Relaxed surfaces of InGaAs2 (I-42d)

Miller indices refer to the conventional cell with roughly a = 5.9 Å, c = 11.7 Å. A slab's termination, or an adsorbate's site, needn't be the most stable one. Unless it was free, the lattice is the bulk crystal's, which may come from another functional.

A (102) slab with H added as an adsorbate (16 As, 8 Ga, 1 H and 8 In atoms), relaxed in RPBE with the first 16 atoms held:
33
Lattice="6.0411 0 0 0 17.0251 0 0 0 20.9324" pbc="T T F"
As 4.56 2.289 5.689
As 4.685 6.382 5.743
As 4.465 10.465 5.84
As 4.341 14.885 5.789
In 5.757 0.02 6.479
Ga 5.762 4.287 6.545
In 5.757 12.722 6.497
Ga 5.769 8.474 6.568
In 3.183 2.127 8.021
In 3.153 6.382 7.977
Ga 3.164 10.616 7.994
Ga 3.195 14.872 8.032
As 1.628 8.601 8.149
As 1.79 12.745 8.183
As 1.512 4.251 8.257
As 1.675 16.907 8.292
As 4.699 14.976 10.146
As 4.553 10.652 10.179
As 4.814 2.093 10.26
As 4.677 6.208 10.288
Ga 0.176 4.193 10.43
In 0.079 8.472 10.384
In 0.207 12.769 10.415
Ga 0.186 17.004 10.393
In 2.778 2.075 11.987
Ga 2.895 6.104 11.959
Ga 2.884 10.836 11.963
In 2.787 14.89 12.004
As 2.004 8.473 12.347
As 1.416 4.303 12.662
As 1.296 16.988 12.665
As 1.528 12.651 12.83
H 1.11 8.452 13.59

A (102) slab with H added as an adsorbate (16 As, 8 Ga, 1 H and 8 In atoms), relaxed in RPBE with the first 16 atoms held:
33
Lattice="6.0411 0 0 0 17.0251 0 0 0 20.9324" pbc="T T F"
As 4.56 2.289 5.689
As 4.685 6.382 5.743
As 4.465 10.465 5.84
As 4.341 14.885 5.789
In 5.757 0.02 6.479
Ga 5.762 4.287 6.545
In 5.757 12.722 6.497
Ga 5.769 8.474 6.568
In 3.183 2.127 8.021
In 3.153 6.382 7.977
Ga 3.164 10.616 7.994
Ga 3.195 14.872 8.032
As 1.628 8.601 8.149
As 1.79 12.745 8.183
As 1.512 4.251 8.257
As 1.675 16.907 8.292
As 4.713 14.946 10.129
As 4.519 10.59 10.181
Ga 0.117 0.025 10.315
As 4.777 2.127 10.299
As 4.631 6.226 10.296
Ga 0.181 4.198 10.429
In 0.113 8.445 10.442
In 0.171 12.691 10.394
Ga 2.716 6.428 11.856
Ga 2.741 10.53 11.9
In 2.807 14.599 11.936
As 1.695 17.022 12.303
In 3.103 2.456 12.445
As 1.352 4.507 12.631
As 1.631 8.489 12.694
As 1.496 12.491 12.784
H 0.713 16.85 13.467

A (102) slab with H added as an adsorbate (16 As, 8 Ga, 1 H and 8 In atoms, net moment 1 μB), relaxed in RPBE with the first 16 atoms held:
33
Lattice="6.0411 0 0 0 17.0251 0 0 0 20.9324" pbc="T T F"
As 4.56 2.289 5.689
As 4.685 6.382 5.743
As 4.465 10.465 5.84
As 4.341 14.885 5.789
In 5.757 0.02 6.479
Ga 5.762 4.287 6.545
In 5.757 12.722 6.497
Ga 5.769 8.474 6.568
In 3.183 2.127 8.021
In 3.153 6.382 7.977
Ga 3.164 10.616 7.994
Ga 3.195 14.872 8.032
As 1.628 8.601 8.149
As 1.79 12.745 8.183
As 1.512 4.251 8.257
As 1.675 16.907 8.292
As 4.717 14.95 10.117
As 4.521 10.587 10.176
Ga 0.109 0.044 10.311
As 4.748 2.126 10.309
As 4.635 6.213 10.291
Ga 0.185 4.175 10.438
In 0.107 8.433 10.442
In 0.163 12.694 10.391
Ga 2.719 6.411 11.856
Ga 2.733 10.533 11.883
In 2.796 14.632 11.914
As 1.68 0.011 12.292
In 3.197 2.449 12.604
As 1.367 4.494 12.627
As 1.638 8.484 12.684
As 1.506 12.508 12.767
H 0.698 16.791 13.445

A (102) slab with OH added as an adsorbate (16 As, 8 Ga, 1 H, 8 In and 1 O atoms, net moment 0.3 μB), relaxed in RPBE with the first 16 atoms held:
34
Lattice="6.0411 0 0 0 17.0251 0 0 0 20.9324" pbc="T T F"
As 4.56 2.289 5.689
As 4.685 6.382 5.743
As 4.465 10.465 5.84
As 4.341 14.885 5.789
In 5.757 0.02 6.479
Ga 5.762 4.287 6.545
In 5.757 12.722 6.497
Ga 5.769 8.474 6.568
In 3.183 2.127 8.021
In 3.153 6.382 7.977
Ga 3.164 10.616 7.994
Ga 3.195 14.872 8.032
As 1.628 8.601 8.149
As 1.79 12.745 8.183
As 1.512 4.251 8.257
As 1.675 16.907 8.292
As 4.686 14.943 10.13
As 4.809 2.107 10.243
As 4.453 10.603 10.185
As 4.649 6.27 10.271
Ga 0.154 4.254 10.433
In 0.186 12.664 10.433
Ga 0.184 16.983 10.394
In 0.14 8.533 10.47
Ga 2.744 6.392 11.849
In 2.734 2.134 11.92
In 2.737 14.805 11.957
Ga 3.095 10.692 12.303
As 1.438 4.387 12.587
As 1.693 8.478 12.628
As 1.319 16.996 12.629
As 1.483 12.603 12.77
O 4.43 10.599 13.6
H 4.079 10.813 14.48

A (102) slab with OH added as an adsorbate (16 As, 8 Ga, 1 H, 8 In and 1 O atoms), relaxed in RPBE with the first 16 atoms held:
34
Lattice="6.0411 0 0 0 17.0251 0 0 0 20.9324" pbc="T T F"
As 4.56 2.289 5.689
As 4.685 6.382 5.743
As 4.465 10.465 5.84
As 4.341 14.885 5.789
In 5.757 0.02 6.479
Ga 5.762 4.287 6.545
In 5.757 12.722 6.497
Ga 5.769 8.474 6.568
In 3.183 2.127 8.021
In 3.153 6.382 7.977
Ga 3.164 10.616 7.994
Ga 3.195 14.872 8.032
As 1.628 8.601 8.149
As 1.79 12.745 8.183
As 1.512 4.251 8.257
As 1.675 16.907 8.292
As 4.681 14.993 10.141
As 4.522 10.613 10.18
As 4.753 2.08 10.304
Ga 0.064 4.183 10.343
As 4.661 6.28 10.279
Ga 0.211 0.02 10.393
In 0.146 8.503 10.448
In 0.146 12.75 10.401
Ga 2.797 6.598 11.842
Ga 2.749 10.605 11.903
In 2.71 14.789 11.939
As 1.722 4.349 12.271
In 3.084 1.812 12.481
As 1.636 8.55 12.745
As 1.508 12.551 12.746
As 1.22 16.872 12.687
O 0.484 4.581 13.642
H 0.977 4.827 14.444

A (102) slab with OH added as an adsorbate (16 As, 8 Ga, 1 H, 8 In and 1 O atoms, net moment 1 μB), relaxed in RPBE with the first 16 atoms held:
34
Lattice="6.0411 0 0 0 17.0251 0 0 0 20.9324" pbc="T T F"
As 4.56 2.289 5.689
As 4.685 6.382 5.743
As 4.465 10.465 5.84
As 4.341 14.885 5.789
In 5.757 0.02 6.479
Ga 5.762 4.287 6.545
In 5.757 12.722 6.497
Ga 5.769 8.474 6.568
In 3.183 2.127 8.021
In 3.153 6.382 7.977
Ga 3.164 10.616 7.994
Ga 3.195 14.872 8.032
As 1.628 8.601 8.149
As 1.79 12.745 8.183
As 1.512 4.251 8.257
As 1.675 16.907 8.292
As 4.686 15 10.135
As 4.523 10.612 10.176
As 4.729 2.078 10.31
Ga 0.054 4.167 10.339
As 4.663 6.274 10.27
Ga 0.212 0.038 10.4
In 0.141 8.497 10.447
In 0.139 12.754 10.397
Ga 2.792 6.566 11.836
Ga 2.741 10.598 11.889
In 2.712 14.797 11.931
As 1.712 4.331 12.257
In 3.16 1.818 12.604
As 1.643 8.534 12.73
As 1.512 12.553 12.734
As 1.237 16.875 12.679
O 0.481 4.609 13.627
H 0.979 4.661 14.461

A (102) slab with OH added as an adsorbate (16 As, 8 Ga, 1 H, 8 In and 1 O atoms, net moment 0.3 μB), relaxed in RPBE with the first 16 atoms held:
34
Lattice="6.0411 0 0 0 17.0251 0 0 0 20.9324" pbc="T T F"
As 4.56 2.289 5.689
As 4.685 6.382 5.743
As 4.465 10.465 5.84
As 4.341 14.885 5.789
In 5.757 0.02 6.479
Ga 5.762 4.287 6.545
In 5.757 12.722 6.497
Ga 5.769 8.474 6.568
In 3.183 2.127 8.021
In 3.153 6.382 7.977
Ga 3.164 10.616 7.994
Ga 3.195 14.872 8.032
As 1.628 8.601 8.149
As 1.79 12.745 8.183
As 1.512 4.251 8.257
As 1.675 16.907 8.292
As 4.681 14.996 10.123
As 4.801 2.09 10.249
As 4.758 6.242 10.247
As 4.5 10.636 10.22
Ga 0.172 4.173 10.401
In 0.154 12.765 10.4
Ga 0.178 17.01 10.377
In 0.211 8.571 10.507
Ga 3.01 5.842 11.871
In 2.741 14.933 11.94
In 2.776 2.037 11.975
Ga 2.762 10.861 11.975
As 1.391 4.247 12.637
As 1.259 17.013 12.664
As 1.469 12.759 12.785
H 3.726 8.009 12.87
As 1.436 9.006 12.923
O 2.888 7.516 12.967

A (102) slab with OH added as an adsorbate (16 As, 8 Ga, 1 H, 8 In and 1 O atoms, net moment 0.3 μB), relaxed in RPBE with the first 16 atoms held:
34
Lattice="6.0411 0 0 0 17.0251 0 0 0 20.9324" pbc="T T F"
As 4.56 2.289 5.689
As 4.685 6.382 5.743
As 4.465 10.465 5.84
As 4.341 14.885 5.789
In 5.757 0.02 6.479
Ga 5.762 4.287 6.545
In 5.757 12.722 6.497
Ga 5.769 8.474 6.568
In 3.183 2.127 8.021
In 3.153 6.382 7.977
Ga 3.164 10.616 7.994
Ga 3.195 14.872 8.032
As 1.628 8.601 8.149
As 1.79 12.745 8.183
As 1.512 4.251 8.257
As 1.675 16.907 8.292
As 4.841 2.095 10.234
As 4.503 10.647 10.161
As 4.659 15.023 10.15
As 4.614 6.262 10.335
Ga 0.242 0.034 10.37
Ga 0.173 4.217 10.431
In 0.079 8.512 10.426
In 0.123 12.782 10.383
Ga 2.67 6.653 11.83
Ga 2.699 10.66 11.839
In 2.676 14.787 11.964
H 3.547 3.909 12.122
In 3.55 1.213 12.522
As 1.346 4.698 12.643
O 2.863 3.507 12.692
As 1.576 8.646 12.688
As 1.47 12.572 12.741
As 1.184 16.895 12.693

A (102) slab (16 As, 8 Ga and 8 In atoms), relaxed in RPBE with the first 16 atoms held:
32
Lattice="6.0411 0 0 0 17.0251 0 0 0 20.9324" pbc="T T F"
As 4.56 2.289 5.689
As 4.685 6.382 5.743
As 4.465 10.465 5.84
As 4.341 14.885 5.789
In 5.757 0.02 6.479
Ga 5.762 4.287 6.545
In 5.757 12.722 6.497
Ga 5.769 8.474 6.568
In 3.183 2.127 8.021
In 3.153 6.382 7.977
Ga 3.164 10.616 7.994
Ga 3.195 14.872 8.032
As 1.628 8.601 8.149
As 1.79 12.745 8.183
As 1.512 4.251 8.257
As 1.675 16.907 8.292
As 4.696 14.968 10.135
As 4.813 2.103 10.248
As 4.53 10.598 10.173
As 4.644 6.246 10.285
Ga 0.14 4.231 10.434
In 0.16 12.722 10.407
Ga 0.175 17.004 10.394
In 0.127 8.462 10.452
In 2.736 2.133 11.932
Ga 2.744 6.379 11.864
Ga 2.741 10.564 11.883
In 2.737 14.828 11.949
As 1.441 4.385 12.587
As 1.323 16.991 12.636
As 1.667 8.47 12.685
As 1.543 12.564 12.74

A (110) slab with H added as an adsorbate (8 As, 4 Ga, 1 H and 4 In atoms, net moment 0.8 μB), relaxed in RPBE with the first 8 atoms held:
17
Lattice="7.3632 0 0 -2.4068 6.9587 0 0 0 20.9564" pbc="T T F"
As 2.58 6.186 5.679
As -0.103 2.528 5.853
Ga 7.122 0.133 6.55
In 2.258 3.656 6.49
Ga -1.079 3.378 8.017
In 1.409 6.893 8.023
As -1.122 5.927 8.123
As 3.879 2.616 8.336
As 0.105 2.632 10.178
Ga 2.491 3.388 10.312
As 2.58 5.92 10.333
In -2.216 6.884 10.456
Ga 3.406 0.002 11.912
As 3.863 2.44 12.229
In -0.893 3.556 12.583
As -1.114 6.279 12.867
H 2.952 2.71 13.433

A (110) slab with H added as an adsorbate (8 As, 4 Ga, 1 H and 4 In atoms, net moment 0.8 μB), relaxed in RPBE with the first 8 atoms held:
17
Lattice="7.3632 0 0 -2.4068 6.9587 0 0 0 20.9564" pbc="T T F"
As 2.58 6.186 5.679
As -0.103 2.528 5.853
Ga 7.122 0.133 6.55
In 2.258 3.656 6.49
Ga -1.079 3.378 8.017
In 1.409 6.893 8.023
As -1.122 5.927 8.123
As 3.879 2.616 8.336
As 0.14 2.691 10.18
In 0.104 0.011 10.323
As 2.571 5.923 10.341
Ga 2.595 3.339 10.442
Ga 3.54 0.218 11.908
As -0.922 5.906 12.42
In 6.152 3.096 12.568
As 3.454 2.524 12.675
H -1.521 6.753 13.55

A (110) slab with H added as an adsorbate (8 As, 4 Ga, 1 H and 4 In atoms, net moment 1 μB), relaxed in RPBE with the first 8 atoms held:
17
Lattice="7.3632 0 0 -2.4068 6.9587 0 0 0 20.9564" pbc="T T F"
As 2.58 6.186 5.679
As -0.103 2.528 5.853
Ga 7.122 0.133 6.55
In 2.258 3.656 6.49
Ga -1.079 3.378 8.017
In 1.409 6.893 8.023
As -1.122 5.927 8.123
As 3.879 2.616 8.336
As 0.199 2.604 10.115
As 2.527 5.998 10.341
Ga 2.561 3.484 10.357
In -2.255 6.855 10.461
In 6.057 3.772 11.992
As 3.8 2.363 12.216
Ga 1.302 6.722 12.444
As -1.125 6.247 12.833
H 2.201 6.383 13.7

A (110) slab with H added as an adsorbate (8 As, 4 Ga, 1 H and 4 In atoms, net moment 0.8 μB), relaxed in RPBE with the first 8 atoms held:
17
Lattice="7.3632 0 0 -2.4068 6.9587 0 0 0 20.9564" pbc="T T F"
As 2.58 6.186 5.679
As -0.103 2.528 5.853
Ga 7.122 0.133 6.55
In 2.258 3.656 6.49
Ga -1.079 3.378 8.017
In 1.409 6.893 8.023
As -1.122 5.927 8.123
As 3.879 2.616 8.336
As 0.133 2.632 10.18
Ga 2.509 3.376 10.33
As 2.558 5.909 10.346
In -2.241 6.876 10.45
H 4.918 2.256 11.174
Ga 3.379 0.023 11.92
As 3.863 2.436 12.292
In -0.781 3.613 12.629
As -1.147 6.314 12.875

A (110) slab with H added as an adsorbate (8 As, 4 Ga, 1 H and 4 In atoms, net moment 0.8 μB), relaxed in RPBE with the first 8 atoms held:
17
Lattice="7.3632 0 0 -2.4068 6.9587 0 0 0 20.9564" pbc="T T F"
As 2.58 6.186 5.679
As -0.103 2.528 5.853
Ga 7.122 0.133 6.55
In 2.258 3.656 6.49
Ga -1.079 3.378 8.017
In 1.409 6.893 8.023
As -1.122 5.927 8.123
As 3.879 2.616 8.336
As 2.741 5.825 10.12
As 0.152 2.669 10.179
Ga 2.607 3.319 10.447
In -2.169 6.938 10.458
H 2.043 6.329 11.458
In 5.904 3.721 12.089
As 3.462 2.823 12.734
Ga 3.326 0.3 12.8
As -1.384 6.249 12.929

A (110) slab with OH added as an adsorbate (8 As, 4 Ga, 1 H, 4 In and 1 O atoms, net moment 1 μB), relaxed in RPBE with the first 8 atoms held:
18
Lattice="7.3632 0 0 -2.4068 6.9587 0 0 0 20.9564" pbc="T T F"
As 2.58 6.186 5.679
As -0.103 2.528 5.853
Ga 7.122 0.133 6.55
In 2.258 3.656 6.49
Ga -1.079 3.378 8.017
In 1.409 6.893 8.023
As -1.122 5.927 8.123
As 3.879 2.616 8.336
As 0.217 2.608 10.121
As 2.512 5.955 10.334
In -2.297 6.875 10.407
Ga 2.639 3.405 10.453
In 5.93 3.556 12
Ga 3.973 0.184 12.393
As -0.823 6.081 12.513
As 3.552 2.633 12.659
H 2.727 5.718 13.926
O 2.59 6.678 13.86

A (110) slab with OH added as an adsorbate (8 As, 4 Ga, 1 H, 4 In and 1 O atoms, net moment 0.8 μB), relaxed in RPBE with the first 8 atoms held:
18
Lattice="7.3632 0 0 -2.4068 6.9587 0 0 0 20.9564" pbc="T T F"
As 2.58 6.186 5.679
As -0.103 2.528 5.853
Ga 7.122 0.133 6.55
In 2.258 3.656 6.49
Ga -1.079 3.378 8.017
In 1.409 6.893 8.023
As -1.122 5.927 8.123
As 3.879 2.616 8.336
As 0.072 2.652 10.202
Ga 2.481 3.37 10.311
As 2.592 5.906 10.311
In -2.22 6.902 10.448
Ga 1.016 6.945 11.874
As 3.828 2.439 12.268
In -0.897 3.585 12.646
As -1.107 6.323 12.863
O 2.762 2.787 13.744
H 2.232 1.982 13.911

A (110) slab (8 As, 4 Ga and 4 In atoms), relaxed in RPBE with the first 8 atoms held:
16
Lattice="7.3632 0 0 -2.4068 6.9587 0 0 0 20.9564" pbc="T T F"
As 2.58 6.186 5.679
As -0.103 2.528 5.853
Ga 7.122 0.133 6.55
In 2.258 3.656 6.49
Ga -1.079 3.378 8.017
In 1.409 6.893 8.023
As -1.122 5.927 8.123
As 3.879 2.616 8.336
As 0.192 2.601 10.123
As 2.555 5.915 10.335
Ga 2.596 3.364 10.442
In -2.275 6.877 10.443
Ga 3.446 0.123 11.918
In 5.943 3.65 11.971
As 3.584 2.514 12.606
As -1.102 6.174 12.787
